Relaxed structures: Fm-3m MgO(100) on R-3m LiRhO2(10-14)

2 cells of MgO(100) on 1 of LiRhO2(10-14), with [011] along [1-210]; the film is strained by +2.5% and −1.5% in the plane and −0.1% along its normal. The learned potential PET-MAD placed the film on the substrate, for up to three pairs of terminations. DFT then relaxed up to 6 Å on each side of the interface, with the rest of the substrate held and the rest of the film rigid, and the same atoms of each slab alone.

The interface (9 Li, 18 Mg, 36 O and 9 Rh atoms), relaxed in r2SCAN+rVV10:
72
Lattice="3.0343 0 0 0 5.8283 0 0 0 50.4" pbc="T T F"
Rh 3.03 1.934 7.431
O 1.513 0.586 7.476
O 1.513 3.357 7.492
Li 3.031 4.983 7.476
O 0 2.118 9.408
Li 1.505 0.556 9.474
Rh 1.516 3.495 9.532
O 0 4.878 9.594
O 1.519 3.695 11.619
Rh 0 5.09 11.633
O 1.519 0.66 11.666
Li 3.021 2.197 11.698
Rh 1.517 0.844 13.723
Li 1.517 3.758 13.723
O 0 5.278 13.676
O 0 2.237 13.771
O 1.517 1.03 15.776
Rh 0 2.424 15.823
Li 0 5.338 15.823
O 1.517 3.817 15.871
Li 1.517 1.089 17.923
O 0 2.61 17.875
Rh 1.517 4.003 17.923
O 0 5.397 17.971
Li 3.032 2.679 20.026
O 1.518 4.195 19.97
Rh 0.001 5.583 20.02
O 1.518 1.147 20.075
Rh 1.519 1.327 22.114
O 0.002 5.771 22.065
O 0.002 2.718 22.164
Li 1.517 4.246 22.153
O 1.519 1.49 24.178
Rh 0.002 2.897 24.205
O 1.519 4.261 24.207
Li 0.002 5.689 24.178
Mg 1.52 1.384 26.267
O 0.003 2.894 26.292
Mg 1.52 4.392 26.268
O 0.003 5.808 26.301
O 1.52 1.443 28.376
Mg 0.003 2.894 28.388
O 1.52 4.345 28.379
Mg 0.003 5.807 28.376
Mg 1.52 1.437 30.472
O 0.003 2.894 30.476
Mg 1.52 4.352 30.473
O 0.003 5.809 30.472
O 1.52 1.438 32.567
Mg 0.003 2.895 32.567
O 1.52 4.352 32.567
Mg 0.003 5.809 32.567
Mg 1.52 1.438 34.657
O 0.003 2.895 34.657
Mg 1.52 4.352 34.657
O 0.003 5.809 34.657
O 1.52 1.438 36.747
Mg 0.003 2.895 36.747
O 1.52 4.352 36.747
Mg 0.003 5.809 36.747
Mg 1.518 1.438 38.84
O 0.001 2.895 38.823
Mg 1.518 4.352 38.84
O 0.001 5.809 38.823
O 1.518 1.438 40.91
Mg 0.001 2.895 40.928
O 1.518 4.352 40.91
Mg 0.001 5.809 40.928
Mg 1.518 1.438 43.01
O 0.001 2.895 43.027
Mg 1.518 4.352 43.01
O 0.001 5.809 43.027

The strained slab of Fm-3m MgO(100) alone (18 Mg and 18 O atoms), relaxed in r2SCAN+rVV10:
36
Lattice="3.0343 0 0 0 5.8283 0 0 0 30.24" pbc="T T F"
O 0.008 2.903 6.726
O 0.008 5.817 6.726
Mg 1.524 1.446 6.768
Mg 1.524 4.36 6.768
O 1.525 1.446 8.847
Mg 0.007 2.903 8.84
O 1.525 4.36 8.847
Mg 0.007 5.817 8.84
Mg 1.525 1.446 10.938
O 0.008 2.903 10.936
Mg 1.525 4.36 10.938
O 0.008 5.817 10.936
O 1.525 1.446 13.03
Mg 0.008 2.903 13.03
O 1.525 4.36 13.03
Mg 0.008 5.817 13.03
Mg 1.525 1.446 15.12
O 0.008 2.903 15.12
Mg 1.525 4.36 15.12
O 0.008 5.817 15.12
O 1.525 1.446 17.211
Mg 0.008 2.903 17.211
O 1.525 4.36 17.211
Mg 0.008 5.817 17.211
Mg 1.522 1.445 19.303
O 0.006 2.902 19.286
Mg 1.522 4.36 19.303
O 0.006 5.817 19.286
O 1.522 1.445 21.373
Mg 0.005 2.903 21.392
O 1.522 4.359 21.373
Mg 0.005 5.817 21.392
Mg 1.522 1.446 23.473
O 0.006 2.903 23.491
Mg 1.522 4.36 23.473
O 0.006 5.817 23.491
